Relaxed structures from a DFT study of an adlayer of CH3O on Si-terminated Mo3Si(110)

They can include metastable forms and reference structures, such as a clean host or a free molecule. Learned potentials proposed many of the starting structures, and made any amorphous part.

A slab (C8H24Mo48O8Si24), relaxed in rev-vdW-DF2 with the first 32 atoms held:
112
Lattice="11.9807 0 0 -3.9936 11.2955 0 0 0 25" pbc="T T F"
Si 5.99 0 6
Si 9.984 1.412 6
Si 1.997 2.824 6
Si 5.99 4.236 6
Si -1.997 5.648 6
Si 1.997 7.06 6
Si 5.99 8.472 6
Si -1.997 9.884 6
Mo 0.499 0.706 6.865
Mo 3.494 0.706 6.865
Mo -0.499 3.53 6.865
Mo 8.486 3.53 6.865
Mo 4.493 6.354 6.865
Mo 7.488 6.354 6.865
Mo 0.499 9.178 6.865
Mo 3.494 9.178 6.865
Mo 7.987 0.706 7.729
Mo 5.99 2.118 7.729
Mo 3.994 3.53 7.729
Mo 1.997 4.942 7.729
Mo 0 6.354 7.729
Mo -1.997 7.766 7.729
Mo 7.987 9.178 7.729
Mo 5.99 10.589 7.729
Mo 1.498 2.118 8.594
Mo 10.483 2.118 8.594
Mo 6.489 4.942 8.594
Mo 9.485 4.942 8.594
Mo 2.496 7.766 8.594
Mo 5.491 7.766 8.594
Mo -1.498 10.589 8.594
Mo 1.498 10.589 8.594
Si 0 0.004 9.424
Si 3.972 1.409 9.447
Si 7.99 2.826 9.441
Si 0.032 4.227 9.431
Si 3.97 5.652 9.436
Si 7.982 7.058 9.43
Si 3.983 9.88 9.408
Si 0.019 8.468 9.459
Mo 9.41 0.629 10.287
Mo 6.519 0.787 10.34
Mo 5.439 3.463 10.305
Mo -1.449 6.399 10.313
Mo -2.518 9.114 10.312
Mo 6.541 9.254 10.311
Mo 2.566 3.593 10.439
Mo 1.44 6.304 10.436
Mo 1.979 0.669 11.145
Mo -0.023 2.071 11.11
Mo 9.97 3.528 11.147
Mo 7.991 4.943 11.13
Mo 5.996 6.374 11.138
Mo 4.025 7.817 11.112
Mo 2.024 9.228 11.12
Mo -0.002 10.59 11.177
Mo 0.286 4.745 12.019
Mo 3.696 5.15 12.045
Mo 8.466 7.716 11.996
Mo 4.44 10.529 12.032
Mo 7.536 10.633 12.023
Mo 4.483 1.986 12.067
Mo 7.514 2.169 12.079
Mo -0.525 7.854 12.052
Si 9.924 1.32 12.66
Si 5.971 4.166 12.693
Si 2.004 2.743 12.785
Si 1.983 7.19 12.779
Si 6.034 8.491 12.797
Si 5.991 0.008 12.86
Si -1.991 5.678 12.856
Si -2.041 9.836 12.864
O 2.826 6.07 13.841
O 3.203 2.143 13.928
O 1.073 3.765 13.883
O 0.843 7.861 13.919
O 9.66 5.39 14.494
O 5.806 8.235 14.456
O 1.817 11.007 14.518
O -2.069 9.876 14.55
H -0.149 2.255 14.682
H 7.621 5.765 14.798
H 3.31 9.56 14.785
C 0.239 3.253 14.947
H 4.112 3.699 14.991
H -0.607 3.94 15.088
H 4.499 6.085 15.072
H 0.322 6.227 15.139
C 3.433 6.338 15.122
H 8.706 7.171 15.057
H -0.409 11.005 15.15
C 3.701 2.691 15.157
C 8.614 6.073 15.176
C 0.374 7.327 15.171
H 7.484 9.241 15.234
H -0.633 7.732 15.345
C 2.86 10.435 15.292
H 3.345 7.405 15.366
H 1.977 0.427 15.513
H 4.505 2.027 15.506
C 6.421 9.046 15.458
C -1.443 10.782 15.454
H 3.662 11.171 15.487
H 5.904 10.017 15.552
H 2.896 2.728 15.905
H 0.837 3.186 15.869
H 2.916 5.731 15.881
H 1.049 7.656 15.975
H 8.683 5.826 16.247
H 2.437 10.108 16.256
H 6.347 8.508 16.416
H -1.437 10.309 16.449

A slab (C8H24Mo48O8Si24), relaxed in rev-vdW-DF2 with the first 32 atoms held:
112
Lattice="11.9807 0 0 -3.9936 11.2955 0 0 0 25" pbc="T T F"
Si 5.99 0 6
Si 9.984 1.412 6
Si 1.997 2.824 6
Si 5.99 4.236 6
Si -1.997 5.648 6
Si 1.997 7.06 6
Si 5.99 8.472 6
Si -1.997 9.884 6
Mo 0.499 0.706 6.865
Mo 3.494 0.706 6.865
Mo -0.499 3.53 6.865
Mo 8.486 3.53 6.865
Mo 4.493 6.354 6.865
Mo 7.488 6.354 6.865
Mo 0.499 9.178 6.865
Mo 3.494 9.178 6.865
Mo 7.987 0.706 7.729
Mo 5.99 2.118 7.729
Mo 3.994 3.53 7.729
Mo 1.997 4.942 7.729
Mo 0 6.354 7.729
Mo -1.997 7.766 7.729
Mo 7.987 9.178 7.729
Mo 5.99 10.589 7.729
Mo 1.498 2.118 8.594
Mo 10.483 2.118 8.594
Mo 6.489 4.942 8.594
Mo 9.485 4.942 8.594
Mo 2.496 7.766 8.594
Mo 5.491 7.766 8.594
Mo -1.498 10.589 8.594
Mo 1.498 10.589 8.594
Si 0.004 0.005 9.419
Si 3.975 1.418 9.437
Si 0.023 4.237 9.441
Si 3.971 5.64 9.429
Si 7.982 7.058 9.445
Si 0.014 8.463 9.441
Si 4.006 9.893 9.405
Si 7.988 2.819 9.45
Mo 9.413 0.646 10.328
Mo 6.522 0.771 10.325
Mo 5.456 3.459 10.306
Mo -1.463 6.432 10.346
Mo -2.537 9.09 10.315
Mo 6.561 9.252 10.321
Mo 2.563 3.596 10.43
Mo 1.426 6.28 10.436
Mo 1.989 0.683 11.124
Mo -0.01 2.09 11.131
Mo 9.984 3.536 11.129
Mo 7.991 4.939 11.123
Mo 4.011 7.777 11.061
Mo 2.023 9.205 11.107
Mo 6.001 6.365 11.16
Mo 0.022 10.598 11.151
Mo 4.494 1.946 12.046
Mo 3.714 5.138 12.042
Mo -0.425 7.947 12.032
Mo 4.36 10.436 11.992
Mo 7.585 10.689 12.043
Mo 7.505 2.176 12.095
Mo 0.292 4.731 12.071
Mo 8.385 7.696 12.135
Si 9.995 1.302 12.701
Si 5.975 4.137 12.703
Si -1.977 5.677 12.744
Si 6.035 8.535 12.725
Si -2.041 9.828 12.695
Si 2.069 2.722 12.772
Si 2.014 7.167 12.757
Si 2.044 11.283 12.881
O 3.221 2.047 13.945
O 1.19 3.766 13.896
O 2.89 6.109 13.867
O 0.846 7.791 13.925
O 8.845 1.758 13.968
O 9.161 6.622 14.015
O 4.969 9.2 13.962
H 7.523 5.454 14.621
O 1.949 11.073 14.557
H -0.146 2.349 14.659
H 9.445 3.635 14.665
H -0.01 10.33 14.697
H 4.712 6.505 14.798
H 0.125 6.087 14.903
C 9.012 2.69 15.037
C 0.429 3.232 14.988
C 8.275 6.15 15.036
C 3.635 6.553 15.017
H 6.284 10.464 14.999
C 3.734 2.661 15.137
H 3.719 3.759 15.056
C 0.365 7.143 15.109
C 5.394 9.832 15.175
H 4.773 2.327 15.272
H -0.265 4.009 15.336
H 3.369 7.591 15.264
C 0.858 10.595 15.327
H -0.552 7.662 15.424
H 8.018 2.884 15.466
H 7.764 7.027 15.462
H 4.563 10.458 15.53
H 9.67 2.257 15.809
H 1.106 2.945 15.806
H 8.854 5.643 15.826
H 3.392 5.887 15.86
H 1.124 7.205 15.904
H 5.64 9.06 15.926
H 1.172 9.701 15.889
H 4.541 0.074 16.05
H 3.13 2.336 15.999

A slab (C8H24Mo48O8Si24), relaxed in rev-vdW-DF2 with the first 32 atoms held:
112
Lattice="11.9807 0 0 -3.9936 11.2955 0 0 0 25" pbc="T T F"
Si 5.99 0 6
Si 9.984 1.412 6
Si 1.997 2.824 6
Si 5.99 4.236 6
Si -1.997 5.648 6
Si 1.997 7.06 6
Si 5.99 8.472 6
Si -1.997 9.884 6
Mo 0.499 0.706 6.865
Mo 3.494 0.706 6.865
Mo -0.499 3.53 6.865
Mo 8.486 3.53 6.865
Mo 4.493 6.354 6.865
Mo 7.488 6.354 6.865
Mo 0.499 9.178 6.865
Mo 3.494 9.178 6.865
Mo 7.987 0.706 7.729
Mo 5.99 2.118 7.729
Mo 3.994 3.53 7.729
Mo 1.997 4.942 7.729
Mo 0 6.354 7.729
Mo -1.997 7.766 7.729
Mo 7.987 9.178 7.729
Mo 5.99 10.589 7.729
Mo 1.498 2.118 8.594
Mo 10.483 2.118 8.594
Mo 6.489 4.942 8.594
Mo 9.485 4.942 8.594
Mo 2.496 7.766 8.594
Mo 5.491 7.766 8.594
Mo -1.498 10.589 8.594
Mo 1.498 10.589 8.594
Si 0.006 0.004 9.415
Si 3.975 1.411 9.434
Si 7.992 2.824 9.438
Si 0.03 4.226 9.438
Si 3.967 5.654 9.432
Si 7.982 7.053 9.423
Si 3.996 9.886 9.425
Si 0.008 8.471 9.475
Mo 9.438 0.632 10.327
Mo 6.512 0.775 10.329
Mo 5.431 3.463 10.295
Mo -1.456 6.404 10.324
Mo -2.534 9.108 10.326
Mo 6.555 9.265 10.29
Mo 2.558 3.602 10.436
Mo 1.426 6.307 10.438
Mo 1.988 0.692 11.092
Mo -0.032 2.07 11.12
Mo 9.981 3.518 11.149
Mo 7.997 4.926 11.127
Mo 6.005 6.361 11.13
Mo 4.018 7.812 11.105
Mo 2.018 9.222 11.135
Mo 0.017 10.598 11.186
Mo 7.519 2.146 12.037
Mo 0.296 4.761 12.029
Mo 3.709 5.163 12.041
Mo 8.448 7.656 12.005
Mo 4.454 10.544 12.046
Mo 4.472 1.984 12.052
Mo -0.562 7.839 12.118
Mo 7.547 10.71 12.053
Si 5.971 4.145 12.677
Si 6.076 8.56 12.659
Si -2.018 9.871 12.743
Si 9.961 1.378 12.838
Si 2.001 2.706 12.774
Si 1.985 7.161 12.776
Si 6.039 0.022 12.878
Si 9.978 5.653 12.871
O 1.158 3.806 13.847
O 3.191 2.09 13.93
O 2.922 6.125 13.879
O 0.847 7.794 13.945
O -2.976 10.558 14.038
O 10.076 1.682 14.503
O 9.665 5.481 14.531
O 1.95 11.127 14.554
H 8.548 3.724 14.74
H 4.094 7.682 14.669
H 0.062 10.219 14.662
H 7.627 5.251 14.929
C 3.766 6.66 14.921
H 4.652 6.016 15.012
H 0.294 6.08 15.028
H 8.353 8.813 15.016
C 3.644 2.708 15.146
C 0.523 3.449 15.098
H -0.506 3.827 15.091
H 3.595 3.806 15.074
C 8.596 4.758 15.126
H 0.497 2.355 15.208
C 0.416 7.163 15.164
C -3.299 9.845 15.24
H 5.394 11.127 15.223
H 4.688 2.404 15.312
C 0.869 10.602 15.311
H -0.558 7.59 15.438
C 9.357 0.912 15.462
H 8.296 1.212 15.508
H 7.865 10.383 15.741
H 1.097 3.906 15.919
H 3.203 6.667 15.866
H -2.415 9.812 15.898
H 1.236 9.779 15.944
H 4.451 0.096 15.963
H 3.016 2.357 15.979
H 1.149 7.369 15.96
H 8.77 4.727 16.213
H 9.825 1.076 16.446

A slab (C10H30Mo48O10Si24), relaxed in rev-vdW-DF2 with the first 32 atoms held:
122
Lattice="11.9807 0 0 -3.9936 11.2955 0 0 0 25" pbc="T T F"
Si 5.99 0 6
Si 9.984 1.412 6
Si 1.997 2.824 6
Si 5.99 4.236 6
Si -1.997 5.648 6
Si 1.997 7.06 6
Si 5.99 8.472 6
Si -1.997 9.884 6
Mo 0.499 0.706 6.865
Mo 3.494 0.706 6.865
Mo -0.499 3.53 6.865
Mo 8.486 3.53 6.865
Mo 4.493 6.354 6.865
Mo 7.488 6.354 6.865
Mo 0.499 9.178 6.865
Mo 3.494 9.178 6.865
Mo 7.987 0.706 7.729
Mo 5.99 2.118 7.729
Mo 3.994 3.53 7.729
Mo 1.997 4.942 7.729
Mo 0 6.354 7.729
Mo -1.997 7.766 7.729
Mo 7.987 9.178 7.729
Mo 5.99 10.589 7.729
Mo 1.498 2.118 8.594
Mo 10.483 2.118 8.594
Mo 6.489 4.942 8.594
Mo 9.485 4.942 8.594
Mo 2.496 7.766 8.594
Mo 5.491 7.766 8.594
Mo -1.498 10.589 8.594
Mo 1.498 10.589 8.594
Si 11.974 0.011 9.436
Si 3.968 1.415 9.446
Si 0.032 4.232 9.426
Si 3.97 5.651 9.427
Si 7.992 7.054 9.43
Si 0.018 8.47 9.448
Si 3.999 9.903 9.413
Si 8 2.824 9.452
Mo 6.507 0.797 10.32
Mo 5.45 3.472 10.305
Mo -1.447 6.409 10.31
Mo -2.519 9.128 10.311
Mo 6.556 9.232 10.283
Mo 9.441 0.658 10.408
Mo 2.567 3.602 10.431
Mo 1.438 6.305 10.416
Mo 0.004 2.102 11.097
Mo 10.004 3.559 11.132
Mo 8.011 4.956 11.138
Mo 6.001 6.369 11.128
Mo 4.014 7.791 11.101
Mo 2 9.211 11.104
Mo 1.976 0.683 11.155
Mo -0.007 10.587 11.174
Mo 0.305 4.781 12.017
Mo 3.694 5.152 12.039
Mo 8.48 7.731 12.01
Mo -0.531 7.871 12.044
Mo 4.382 10.409 11.96
Mo 7.592 10.569 12.027
Mo 4.465 1.979 12.055
Mo 7.48 2.25 12.053
Si 5.964 4.188 12.702
Si 5.989 0.019 12.807
Si 10.013 1.416 12.779
Si 2.03 2.737 12.794
Si 1.973 7.161 12.77
Si 6.045 8.48 12.775
Si -1.984 5.678 12.853
Si -2.03 9.84 12.898
O 1.093 3.788 13.835
O 10.883 0.393 13.914
O 8.7 1.863 13.86
O 2.801 6.041 13.871
O 0.877 7.927 13.904
O 3.215 2.122 13.961
O 5.776 8.241 14.431
O 9.717 5.4 14.517
O 2.032 11.197 14.505
H 0.718 1.187 14.552
O -1.985 9.931 14.593
H 7.717 5.951 14.831
H 4.036 10.627 14.776
C -0.228 0.811 14.972
H 4.057 3.727 15.017
H 4.512 5.933 15.042
H -0.131 10.852 14.96
H 0.104 6.383 15.098
C 3.526 6.416 15.063
H 8.929 7.239 15.137
H 3.69 7.499 15.095
H 2.816 9.346 15.055
C 8.63 2.394 15.19
C 3.811 2.662 15.15
C 0.826 3.917 15.233
C 8.734 6.153 15.22
C 0.367 7.446 15.16
H 7.532 9.107 15.185
C 3.017 10.424 15.17
H 4.737 2.097 15.336
H 9.2 3.334 15.253
H 7.569 2.588 15.409
H -0.24 4.16 15.358
H -0.545 8.017 15.38
C -1.095 10.64 15.444
C 6.504 8.845 15.489
H 11.266 1.591 15.574
H 7.982 11.231 15.594
H 1.443 4.722 15.654
H 2.443 0.298 15.762
H 1.058 2.98 15.754
H 5.995 9.764 15.832
H 9.014 1.645 15.901
H 2.956 6.084 15.946
H 3.128 2.535 16.003
H 1.114 7.62 15.951
H 3.003 10.684 16.241
H 8.775 5.868 16.284
H 6.551 8.133 16.331
H -0.917 10.031 16.347

A slab (C10H30Mo48O10Si24), relaxed in rev-vdW-DF2 with the first 32 atoms held:
122
Lattice="11.9807 0 0 -3.9936 11.2955 0 0 0 25" pbc="T T F"
Si 5.99 0 6
Si 9.984 1.412 6
Si 1.997 2.824 6
Si 5.99 4.236 6
Si -1.997 5.648 6
Si 1.997 7.06 6
Si 5.99 8.472 6
Si -1.997 9.884 6
Mo 0.499 0.706 6.865
Mo 3.494 0.706 6.865
Mo -0.499 3.53 6.865
Mo 8.486 3.53 6.865
Mo 4.493 6.354 6.865
Mo 7.488 6.354 6.865
Mo 0.499 9.178 6.865
Mo 3.494 9.178 6.865
Mo 7.987 0.706 7.729
Mo 5.99 2.118 7.729
Mo 3.994 3.53 7.729
Mo 1.997 4.942 7.729
Mo 0 6.354 7.729
Mo -1.997 7.766 7.729
Mo 7.987 9.178 7.729
Mo 5.99 10.589 7.729
Mo 1.498 2.118 8.594
Mo 10.483 2.118 8.594
Mo 6.489 4.942 8.594
Mo 9.485 4.942 8.594
Mo 2.496 7.766 8.594
Mo 5.491 7.766 8.594
Mo -1.498 10.589 8.594
Mo 1.498 10.589 8.594
Si 7.992 2.83 9.437
Si 0.028 4.226 9.428
Si 3.964 5.657 9.427
Si 7.983 7.053 9.436
Si 3.99 9.885 9.417
Si -3.99 11.294 9.415
Si 3.975 1.415 9.457
Si 0.02 8.47 9.46
Mo 9.434 0.64 10.303
Mo 6.512 0.78 10.315
Mo 5.439 3.485 10.319
Mo -1.45 6.4 10.319
Mo -2.514 9.105 10.314
Mo 6.548 9.24 10.302
Mo 2.558 3.581 10.434
Mo 1.432 6.3 10.431
Mo 1.972 0.658 11.12
Mo -0.032 2.07 11.099
Mo 9.977 3.525 11.148
Mo 7.985 4.943 11.123
Mo 5.996 6.36 11.141
Mo 4.019 7.813 11.103
Mo 2.022 9.23 11.127
Mo 0.006 10.595 11.181
Mo 7.516 2.172 12.007
Mo 0.285 4.755 12.017
Mo 3.7 5.131 12.015
Mo 8.469 7.72 12.01
Mo 4.464 10.546 12
Mo 7.531 10.627 11.998
Mo 4.513 2.028 12.054
Mo -0.524 7.86 12.054
Si 9.948 1.379 12.802
Si 1.979 2.711 12.782
Si 2.001 7.159 12.778
Si 6.02 8.495 12.79
Si 6.048 0.042 12.859
Si 5.991 4.22 12.852
Si 9.97 5.672 12.858
Si -2.031 9.857 12.866
O 1.118 3.817 13.833
O 2.859 6.055 13.841
O 3.126 2.035 13.915
O 0.854 7.828 13.912
O 10.374 1.604 14.421
O 5.906 8.055 14.417
O 6.249 4.434 14.513
O 9.681 5.472 14.519
O -1.775 10.099 14.521
O 2.171 11.252 14.542
H 0.776 0.306 14.803
H 8.158 3.69 14.921
H 0.038 6.251 15.034
H 7.795 6.267 14.986
H 6.822 2.496 15.087
C 0.547 3.617 15.144
H 3.828 3.642 15.076
H -0.489 3.98 15.136
H 4.526 6.013 15.084
C 3.482 6.35 15.11
H 9.155 7.437 15.052
H 0.422 10.233 15.1
C 3.609 2.569 15.162
C 7.11 3.553 15.235
C 8.858 6.388 15.249
C 0.358 7.294 15.154
H 8.669 0.717 15.279
H 3.459 7.434 15.295
H 6.623 9.817 15.284
H 4.538 2.035 15.406
H 0.547 2.549 15.393
H -0.507 7.909 15.442
C -2.586 10.893 15.372
C 5.912 8.996 15.478
C 1.428 10.473 15.474
C 9.598 1.244 15.558
H 4.91 9.443 15.622
H 1.966 9.535 15.693
H 1.148 4.182 15.874
H 2.924 5.823 15.9
H 1.135 7.372 15.928
H 2.864 2.39 15.95
H -3.244 10.249 15.981
H 2.061 0.171 16.051
H 9.335 2.155 16.122
H 10.198 0.592 16.214
H 7.026 3.798 16.307
H 8.994 6.18 16.323
H 6.209 8.474 16.402
H 1.345 11.051 16.41

A slab (C10H30Mo48O10Si24), relaxed in rev-vdW-DF2 with the first 32 atoms held:
122
Lattice="11.9807 0 0 -3.9936 11.2955 0 0 0 25" pbc="T T F"
Si 5.99 0 6
Si 9.984 1.412 6
Si 1.997 2.824 6
Si 5.99 4.236 6
Si -1.997 5.648 6
Si 1.997 7.06 6
Si 5.99 8.472 6
Si -1.997 9.884 6
Mo 0.499 0.706 6.865
Mo 3.494 0.706 6.865
Mo -0.499 3.53 6.865
Mo 8.486 3.53 6.865
Mo 4.493 6.354 6.865
Mo 7.488 6.354 6.865
Mo 0.499 9.178 6.865
Mo 3.494 9.178 6.865
Mo 7.987 0.706 7.729
Mo 5.99 2.118 7.729
Mo 3.994 3.53 7.729
Mo 1.997 4.942 7.729
Mo 0 6.354 7.729
Mo -1.997 7.766 7.729
Mo 7.987 9.178 7.729
Mo 5.99 10.589 7.729
Mo 1.498 2.118 8.594
Mo 10.483 2.118 8.594
Mo 6.489 4.942 8.594
Mo 9.485 4.942 8.594
Mo 2.496 7.766 8.594
Mo 5.491 7.766 8.594
Mo -1.498 10.589 8.594
Mo 1.498 10.589 8.594
Si 11.972 0.004 9.443
Si 8.014 2.825 9.431
Si 0.021 4.247 9.413
Si 3.99 5.677 9.44
Si 7.983 7.055 9.446
Si 0.009 8.466 9.444
Si 3.999 9.903 9.415
Si 3.992 1.407 9.464
Mo 6.538 0.802 10.323
Mo 5.451 3.486 10.32
Mo 2.564 3.606 10.318
Mo -1.455 6.412 10.317
Mo -2.523 9.13 10.321
Mo 6.535 9.236 10.315
Mo 9.447 0.631 10.425
Mo 1.445 6.297 10.413
Mo 0.013 2.117 11.067
Mo 10.004 3.576 11.1
Mo 7.987 4.947 11.146
Mo 4.025 7.801 11.131
Mo 1.992 9.195 11.076
Mo 1.992 0.698 11.182
Mo 5.993 6.364 11.155
Mo -0.015 10.584 11.182
Mo 7.505 2.32 12.007
Mo 0.321 4.758 12.022
Mo 3.64 5.01 12.024
Mo 8.481 7.72 12.025
Mo -0.527 7.874 12.045
Mo 4.365 10.35 12.036
Mo 7.597 10.592 12.043
Mo 4.491 2.129 12.116
Si 5.963 0.07 12.681
Si 10.08 1.461 12.745
Si 2.064 2.83 12.692
Si 1.968 7.134 12.752
Si 6.047 8.495 12.842
Si 5.992 4.258 12.89
Si -1.996 5.653 12.861
Si -2.03 9.836 12.891
O 8.8 2.041 13.766
O 10.908 0.477 13.931
O 1.071 3.642 13.892
O 2.834 6.08 13.857
O 0.874 7.896 13.903
O 3.204 10.95 13.891
H 0.799 1.159 14.537
O 9.781 5.316 14.514
O 6.175 8.064 14.482
O 6.192 4.487 14.575
O -1.837 10.095 14.566
H 3.093 0.664 14.764
H 4.658 6.18 14.864
C 3.65 6.603 14.934
H 3.735 7.692 14.853
C -0.195 0.96 14.96
H 0.032 6.332 15.029
H 2.335 9.419 15.018
H 0.155 10.541 14.987
H 5.362 2.645 15.143
C 2.993 10.292 15.146
C 8.607 2.074 15.183
H 7.903 5.985 15.155
H 9.206 7.223 15.186
C 0.387 7.365 15.15
H 7.759 9.215 15.227
C -0.864 10.928 15.167
C 1.281 3.865 15.289
C 8.974 6.153 15.348
H -0.602 1.88 15.404
H 7.533 1.997 15.383
H 2.002 4.675 15.448
C 5.504 3.681 15.514
H -0.457 7.998 15.462
C 6.737 8.888 15.49
H 3.97 9.973 15.533
H 8.992 3.033 15.566
H 11.873 0.175 15.725
H 9.127 1.225 15.651
H 0.311 4.133 15.733
H 4.502 4.088 15.74
H 6.125 9.792 15.663
H 1.661 2.943 15.758
H 3.18 6.333 15.894
H 1.184 7.41 15.909
H 2.531 11.001 15.853
H -1.055 10.955 16.253
H 6.09 3.653 16.447
H 9.2 5.902 16.398
H 6.779 8.301 16.422

A slab (C10H30Mo48O10Si24), relaxed in rev-vdW-DF2 with the first 32 atoms held:
122
Lattice="11.9807 0 0 -3.9936 11.2955 0 0 0 25" pbc="T T F"
Si 5.99 0 6
Si 9.984 1.412 6
Si 1.997 2.824 6
Si 5.99 4.236 6
Si -1.997 5.648 6
Si 1.997 7.06 6
Si 5.99 8.472 6
Si -1.997 9.884 6
Mo 0.499 0.706 6.865
Mo 3.494 0.706 6.865
Mo -0.499 3.53 6.865
Mo 8.486 3.53 6.865
Mo 4.493 6.354 6.865
Mo 7.488 6.354 6.865
Mo 0.499 9.178 6.865
Mo 3.494 9.178 6.865
Mo 7.987 0.706 7.729
Mo 5.99 2.118 7.729
Mo 3.994 3.53 7.729
Mo 1.997 4.942 7.729
Mo 0 6.354 7.729
Mo -1.997 7.766 7.729
Mo 7.987 9.178 7.729
Mo 5.99 10.589 7.729
Mo 1.498 2.118 8.594
Mo 10.483 2.118 8.594
Mo 6.489 4.942 8.594
Mo 9.485 4.942 8.594
Mo 2.496 7.766 8.594
Mo 5.491 7.766 8.594
Mo -1.498 10.589 8.594
Mo 1.498 10.589 8.594
Si 0.003 -0.001 9.417
Si 7.992 2.831 9.437
Si 0.029 4.226 9.427
Si 3.966 5.658 9.428
Si 7.983 7.053 9.437
Si 3.99 9.886 9.415
Si 3.974 1.414 9.46
Si 0.018 8.469 9.456
Mo 9.427 0.643 10.302
Mo 6.509 0.779 10.314
Mo 5.444 3.484 10.319
Mo -1.445 6.399 10.319
Mo -2.518 9.103 10.315
Mo 6.54 9.243 10.303
Mo 2.562 3.584 10.432
Mo 1.436 6.303 10.433
Mo 1.971 0.654 11.128
Mo -0.026 2.071 11.103
Mo 9.979 3.523 11.144
Mo 7.99 4.942 11.124
Mo 5.997 6.359 11.148
Mo 4.025 7.814 11.098
Mo 2.021 9.226 11.116
Mo -0.005 10.585 11.18
Mo 7.507 2.161 12.013
Mo 0.295 4.754 12.014
Mo 3.709 5.13 12.017
Mo 8.459 7.713 12.009
Mo 4.449 10.552 11.997
Mo 7.517 10.632 11.999
Mo 4.517 2.025 12.055
Mo -0.52 7.856 12.054
Si 9.95 1.389 12.795
Si 1.992 2.725 12.778
Si 2.018 7.174 12.781
Si 6.026 8.506 12.803
Si 6.019 0.024 12.862
Si 6.004 4.214 12.858
Si -1.993 5.665 12.854
Si -2.054 9.842 12.86
O 1.135 3.831 13.838
O 2.873 6.066 13.835
O 3.141 2.059 13.914
O 0.875 7.862 13.907
O 10.096 1.803 14.427
O 5.578 8.292 14.418
O 6.3 4.415 14.517
O 9.746 5.446 14.516
O -2.174 9.93 14.543
O 1.762 11.045 14.512
H 3.243 9.586 14.82
H 7.838 6.184 14.935
H 6.825 2.449 15.047
H 3.963 3.637 15.03
H 8.189 3.612 14.968
C 0.524 3.559 15.117
H -0.528 3.867 15.086
H 4.477 5.899 15.141
H 0.185 6.289 15.12
C 3.444 6.27 15.146
H 9.173 7.378 15.108
H -0.423 10.936 15.12
C 3.641 2.595 15.153
C 7.127 3.496 15.24
C 8.887 6.319 15.248
C 0.399 7.366 15.171
H 0.58 2.482 15.335
H 7.32 9.071 15.307
H 9.545 0.035 15.395
H 11.3 0.36 15.356
C 10.304 0.835 15.443
H 4.505 1.98 15.441
H 3.453 7.34 15.389
H -0.53 7.904 15.402
C 2.665 10.357 15.363
C -1.44 10.716 15.477
C 6.367 8.579 15.567
H 2.023 0.368 15.669
H 3.377 11.065 15.826
H 2.866 2.521 15.93
H 1.072 4.122 15.889
H 2.838 5.715 15.879
H 1.148 7.575 15.95
H 6.582 7.641 16.104
H 5.795 9.24 16.239
H 2.086 9.87 16.165
H 7.003 3.705 16.315
H 8.974 6.065 16.318
H 10.232 1.34 16.419
H -1.384 10.152 16.423
